Relaxed structures from a DFT study of these cases:
- HfCl4 adsorbed on amorphous InGaZnO4 with 6.9 OH per nm²
- the reaction HfCl4 → HfCl3* + Cl* on amorphous InGaZnO4 with 6.9 OH per nm²
- the reaction O-H* + HfCl4 → O-HfCl3* + HCl on amorphous InGaZnO4 with 6.9 OH per nm²

They can include metastable forms and reference structures, such as a clean host or a free molecule. Learned potentials proposed many of the starting structures, and made any amorphous part.

A slab (Cl3Ga12H13HfIn12O55Zn12), relaxed in r2SCAN+rVV10 with the first 49 atoms held:
108
Lattice="10.829 0 0 0.3179 10.7511 0 0 0 30" pbc="T T F"
H 6.159 1.301 6.038
H 9.985 6.903 6
O 6.706 1.677 6.732
H 1.832 8.44 6.737
O 10.09 6.826 6.95
O 8.868 9.608 7.05
H 6.772 5.285 7.134
O 2.513 8.651 7.381
H 3.297 10.146 7.561
Zn 3.717 7.121 7.902
Zn 6.086 3.032 8.03
O 6.423 4.947 7.963
O 2.601 5.678 8.016
In 7.698 0.346 8.124
Zn 0.766 6.134 8.088
Ga 9.493 8.29 8.071
O 3.888 10.652 8.162
O 5.386 7.717 8.442
O 4.489 2.702 9.114
O 0.259 7.92 9.051
O 1.716 3.176 9.243
Zn 1.709 9.127 9.236
Ga 4.83 9.322 9.173
O 7.258 2.042 9.269
In 2.622 1.39 9.402
H 9.552 5.044 9.396
O 10.501 5.272 9.447
O 8.415 7.617 9.45
O 6.345 10.305 9.376
In 3.377 4.463 9.578
In 6.727 6.307 9.645
O 9.246 10.39 9.787
O 0.994 0.127 9.881
O 3.435 8.628 10.243
In 5.629 1.426 10.6
O 8.09 4.944 10.619
O 4.987 5.459 10.582
Ga 10.218 0.599 10.681
O 9.913 2.411 10.734
Zn 8.079 2.971 10.749
In 10.23 7.105 10.838
In 7.68 9.351 10.783
In 0.573 3.853 10.89
O 3.678 0.929 11.12
O 2.184 5.177 11.183
Zn 4.381 7.154 11.381
O 6.286 7.765 11.385
O 6.467 2.804 11.964
Zn 2.419 8.978 11.968
O 0.562 8.515 11.869
O 6.58 0.075 11.972
O 1.535 2.364 12.14
O 10.403 5.539 12.208
Zn 5.678 4.573 12.286
Ga 8.68 4.985 12.431
O 8.761 8.32 12.447
O 9.954 0.348 12.516
Ga 2.894 1.196 12.868
O 3.302 7.32 12.901
Ga 7.109 7.546 13.082
Ga 10.273 9.342 13.075
O 8.919 3.33 13.224
O 7.189 5.722 13.215
In 2.308 5.422 13.271
O 3.053 10.109 13.327
In 10.74 2.17 13.462
In 6.518 1.241 13.607
O 4.254 4.594 13.633
O 4.432 1.662 13.898
O 6.007 8.516 14.18
Zn 4.1 8.601 14.156
O 1.605 1.319 14.477
O 0.958 4.046 14.549
Ga 4.751 3.263 14.77
O 1.315 6.568 14.787
O 10.804 9.614 14.809
O 6.604 2.911 14.999
Ga 8.396 3.341 15.023
O 7.421 0.022 15.074
Zn 1.872 10.276 15.15
H 1.834 7.297 15.198
O 9.719 2.082 15.433
O 8.37 7.905 15.515
Ga 7.033 9.177 15.568
O 9.112 4.87 15.706
O 2.84 8.659 15.679
Zn 9.205 0.305 15.804
Ga 0.24 5.344 15.776
In 1.56 2.574 16.091
Zn 10.301 8.431 16.244
O 3.652 3.218 16.288
Cl 6.022 5.772 16.465
Ga 8.514 6.385 16.548
H 3.143 8.505 16.583
H 3.702 4.024 16.819
O 10.364 6.684 16.931
O 1.353 0.712 17.07
O 6.042 9.027 17.105
O 1.026 4.282 17.196
O 9.814 9.97 17.379
H 1.965 0.538 17.792
H 10.578 10.361 17.822
H 0.619 4.353 18.064
O 7.841 6.76 18.305
Hf 5.886 7.581 18.266
Cl 3.548 7.068 18.453
H 8.506 7.161 18.879
Cl 6.288 8.421 20.43

A slab (Ga12H14In12O55Zn12), relaxed in r2SCAN+rVV10 with the first 49 atoms held:
105
Lattice="10.829 0 0 0.3179 10.7511 0 0 0 30" pbc="T T F"
H 6.159 1.301 6.038
H 9.985 6.903 6
O 6.706 1.677 6.732
H 1.831 8.44 6.737
O 10.09 6.826 6.95
O 8.868 9.608 7.05
H 6.772 5.285 7.134
O 2.513 8.651 7.381
H 3.297 10.146 7.561
Zn 3.717 7.121 7.902
Zn 6.086 3.032 8.03
O 6.423 4.947 7.963
O 2.601 5.678 8.016
In 7.698 0.346 8.124
Zn 0.766 6.134 8.088
Ga 9.493 8.29 8.071
O 3.888 10.652 8.162
O 5.386 7.717 8.442
O 4.489 2.702 9.114
O 0.259 7.92 9.051
O 1.716 3.176 9.243
Zn 1.709 9.127 9.236
Ga 4.83 9.322 9.173
O 7.258 2.042 9.269
In 2.622 1.39 9.402
H 9.552 5.044 9.396
O 10.501 5.272 9.447
O 6.345 10.305 9.376
O 8.415 7.617 9.45
In 3.377 4.463 9.578
In 6.727 6.307 9.645
O 9.246 10.389 9.787
O 0.994 0.127 9.881
O 3.435 8.629 10.243
In 5.629 1.426 10.6
O 8.09 4.944 10.619
O 4.987 5.459 10.582
Ga 10.218 0.599 10.681
O 9.913 2.411 10.734
Zn 8.079 2.971 10.749
In 10.23 7.105 10.838
In 7.68 9.351 10.783
In 0.573 3.853 10.89
O 3.678 0.929 11.12
O 2.184 5.177 11.183
Zn 4.381 7.154 11.381
O 6.287 7.765 11.385
O 6.467 2.804 11.964
Zn 2.419 8.977 11.968
O 0.567 8.503 11.88
O 6.586 0.078 11.97
O 1.539 2.359 12.115
O 10.4 5.537 12.213
Zn 5.675 4.578 12.291
Ga 8.678 4.977 12.436
O 8.771 8.321 12.432
O 9.963 0.343 12.521
Ga 2.892 1.193 12.862
O 3.296 7.317 12.903
Ga 7.125 7.547 13.09
Ga 10.279 9.337 13.077
O 8.906 3.294 13.19
O 7.183 5.717 13.213
In 2.3 5.431 13.277
O 3.043 10.109 13.326
In 10.752 2.178 13.441
In 6.53 1.257 13.597
O 4.258 4.61 13.657
O 4.443 1.651 13.882
Zn 4.096 8.612 14.147
O 5.997 8.496 14.178
O 1.632 1.341 14.453
O 0.959 4.066 14.526
Ga 4.729 3.244 14.76
O 1.318 6.591 14.831
O 10.811 9.622 14.82
O 6.595 2.935 15.011
Ga 8.395 3.344 14.994
O 7.425 0.038 15.061
Zn 1.89 10.297 15.179
H 1.855 7.277 15.283
O 9.736 2.105 15.437
O 8.368 7.905 15.397
O 9.11 4.92 15.538
Ga 7.031 9.174 15.554
Zn 9.227 0.305 15.727
Ga 0.193 5.354 15.744
O 2.909 8.689 15.732
In 1.497 2.567 16.089
Zn 10.268 8.407 16.211
O 3.617 3.183 16.271
Ga 8.45 6.382 16.466
H 3.372 8.757 16.574
H 3.705 3.938 16.863
O 10.271 6.674 16.935
O 1.409 0.68 17.008
O 6.105 9.043 17.111
O 0.959 4.287 17.183
O 9.94 10.021 17.339
H 0.641 0.433 17.541
O 7.036 6.09 17.511
H 6.005 9.879 17.573
H 6.572 6.927 17.654
H 0.482 4.333 18.017
H 9.279 9.941 18.031

A slab (Cl4Ga12H14HfIn12O55Zn12), relaxed in r2SCAN+rVV10 with the first 49 atoms held:
110
Lattice="10.829 0 0 0.3179 10.7511 0 0 0 30" pbc="T T F"
H 6.159 1.301 6.038
H 9.985 6.903 6
O 6.706 1.677 6.732
H 1.832 8.44 6.737
O 10.09 6.826 6.95
O 8.868 9.608 7.05
H 6.772 5.285 7.134
O 2.513 8.651 7.381
H 3.297 10.146 7.561
Zn 3.717 7.121 7.902
Zn 6.086 3.032 8.03
O 6.423 4.947 7.963
O 2.601 5.678 8.016
In 7.698 0.346 8.124
Zn 0.766 6.134 8.088
Ga 9.493 8.29 8.071
O 3.888 10.652 8.162
O 5.386 7.717 8.442
O 4.489 2.702 9.114
O 0.259 7.92 9.051
O 1.716 3.176 9.243
Zn 1.709 9.127 9.236
Ga 4.83 9.322 9.173
O 7.258 2.042 9.269
In 2.622 1.39 9.402
H 9.552 5.044 9.396
O 10.501 5.272 9.447
O 8.415 7.617 9.45
O 6.345 10.305 9.376
In 3.377 4.463 9.578
In 6.727 6.307 9.645
O 9.246 10.39 9.787
O 0.994 0.127 9.881
O 3.435 8.628 10.243
In 5.629 1.426 10.6
O 8.09 4.944 10.619
O 4.987 5.459 10.582
Ga 10.218 0.599 10.681
O 9.913 2.411 10.734
Zn 8.079 2.971 10.749
In 10.23 7.105 10.838
In 7.68 9.351 10.783
In 0.573 3.853 10.89
O 3.678 0.929 11.12
O 2.184 5.177 11.183
Zn 4.381 7.154 11.381
O 6.286 7.765 11.385
O 6.467 2.804 11.964
Zn 2.419 8.978 11.968
O 0.561 8.545 11.832
O 6.612 0.091 11.961
O 1.556 2.379 12.156
O 10.383 5.533 12.21
Zn 5.644 4.56 12.304
Ga 8.658 4.968 12.434
O 8.772 8.324 12.41
O 9.954 0.398 12.51
Ga 2.925 1.193 12.883
O 3.298 7.297 12.913
Ga 10.248 9.395 12.992
Ga 7.127 7.548 13.115
O 7.16 5.711 13.209
O 8.918 3.328 13.27
In 2.284 5.398 13.274
O 3.05 10.098 13.329
In 10.761 2.188 13.47
In 6.611 1.25 13.604
O 4.205 4.516 13.641
O 4.494 1.608 13.893
O 6.002 8.616 14.145
Zn 4.099 8.577 14.167
O 1.649 1.319 14.492
O 0.906 4.032 14.567
O 1.158 6.587 14.703
O 10.807 9.586 14.731
Ga 4.73 3.204 14.802
O 7.691 0.007 14.967
O 6.615 2.877 15.037
Ga 8.415 3.311 15.076
Zn 1.873 10.234 15.108
H 1.727 7.253 15.156
O 8.235 7.684 15.163
O 9.756 2.085 15.488
Ga 7.145 9.236 15.453
Zn 10.114 8.135 15.676
O 2.831 8.619 15.675
O 9.047 4.916 15.759
Ga 0.178 5.301 15.794
Zn 9.506 0.233 15.966
In 1.4 2.51 16.14
O 3.56 3.07 16.279
Ga 7.902 6.251 16.31
Cl 5.778 5.731 16.374
H 3.039 8.52 16.611
O 0.808 0.575 16.85
H 3.689 3.778 16.923
O 10.579 6.787 16.911
O 0.929 4.241 17.207
O 6.71 9.163 17.216
O 9.538 9.43 17.303
H 8.585 9.468 17.536
H 6.199 9.906 17.548
H 0.916 0.175 17.726
O 8.246 6.883 18.035
H 0.628 4.426 18.114
H 7.469 7.309 18.423
Hf 10.173 7.682 18.669
Cl 1.475 8.83 18.827
Cl 10.8 5.714 19.882
Cl 8.86 8.769 20.344

A slab (Cl4Ga12H14HfIn12O55Zn12), relaxed in r2SCAN+rVV10 with the first 49 atoms held:
110
Lattice="10.829 0 0 0.3179 10.7511 0 0 0 30" pbc="T T F"
H 6.159 1.301 6.038
H 9.985 6.903 6
O 6.706 1.677 6.732
H 1.832 8.44 6.737
O 10.09 6.826 6.95
O 8.868 9.608 7.05
H 6.772 5.285 7.134
O 2.513 8.651 7.381
H 3.297 10.146 7.561
Zn 3.717 7.121 7.902
Zn 6.086 3.032 8.03
O 6.423 4.947 7.963
O 2.601 5.678 8.016
In 7.698 0.346 8.124
Zn 0.766 6.134 8.088
Ga 9.493 8.29 8.071
O 3.888 10.652 8.162
O 5.386 7.717 8.442
O 4.489 2.702 9.114
O 0.259 7.92 9.051
O 1.716 3.176 9.243
Zn 1.709 9.127 9.236
Ga 4.83 9.322 9.173
O 7.258 2.042 9.269
In 2.622 1.39 9.402
H 9.552 5.044 9.396
O 10.501 5.272 9.447
O 8.415 7.617 9.45
O 6.345 10.305 9.376
In 3.377 4.463 9.578
In 6.727 6.307 9.645
O 9.246 10.39 9.787
O 0.994 0.127 9.881
O 3.435 8.628 10.243
In 5.629 1.426 10.6
O 8.09 4.944 10.619
O 4.987 5.459 10.582
Ga 10.218 0.599 10.681
O 9.913 2.411 10.734
Zn 8.079 2.971 10.749
In 10.23 7.105 10.838
In 7.68 9.351 10.783
In 0.573 3.853 10.89
O 3.678 0.929 11.12
O 2.184 5.177 11.183
Zn 4.381 7.154 11.381
O 6.286 7.765 11.385
O 6.467 2.804 11.964
Zn 2.419 8.978 11.968
O 6.661 0.139 11.943
O 0.569 8.512 11.877
O 10.424 5.528 12.211
O 1.53 2.368 12.273
Zn 5.712 4.61 12.253
Ga 8.692 4.986 12.431
O 8.792 8.294 12.364
O 10.034 0.363 12.54
Ga 2.905 1.235 12.828
O 3.272 7.377 12.896
Ga 10.229 9.332 13.048
O 8.92 3.304 13.191
O 7.173 5.703 13.183
Ga 7.177 7.56 13.194
In 2.267 5.468 13.257
O 2.849 10.192 13.365
O 4.207 4.601 13.533
In 6.537 1.303 13.577
In 10.749 2.208 13.619
O 4.386 1.647 13.95
O 5.94 8.756 13.857
Zn 4.08 8.672 14.108
O 1.012 4.119 14.577
Ga 4.742 3.342 14.701
O 1.251 6.735 14.716
O 10.589 9.611 14.821
O 1.5 1.404 14.859
Zn 1.624 10.276 14.917
O 6.555 3.009 14.951
Ga 8.329 3.463 14.976
O 7.228 0.097 15.115
O 7.932 7.84 15.088
H 4.203 0.253 15.209
H 1.94 7.102 15.294
O 9.153 5.028 15.402
Ga 6.729 9.256 15.445
O 9.473 2.078 15.462
O 4.567 10.123 15.644
Zn 9.022 0.204 15.714
Ga 0.171 5.492 15.691
Cl 4.084 7.192 16.17
In 1.741 2.857 16.27
O 3.791 3.492 16.287
Ga 8.414 6.53 16.276
Zn 10.815 8.62 16.611
O 1.87 9.28 16.599
H 10.22 2.115 16.82
O 10.181 6.879 16.779
H 4.268 3.14 17.05
O 1.106 4.678 17.15
Hf 3.612 9.402 17.346
O 7.198 5.797 17.361
O 9.963 10.213 17.417
O 0.103 2.074 17.548
H 6.487 6.396 17.602
Cl 6.432 9.143 17.697
H 0.108 1.137 17.812
H 0.669 4.716 18.006
Cl 3.076 1.038 18.058
H 9.282 10.064 18.079
Cl 3.436 8.507 19.521
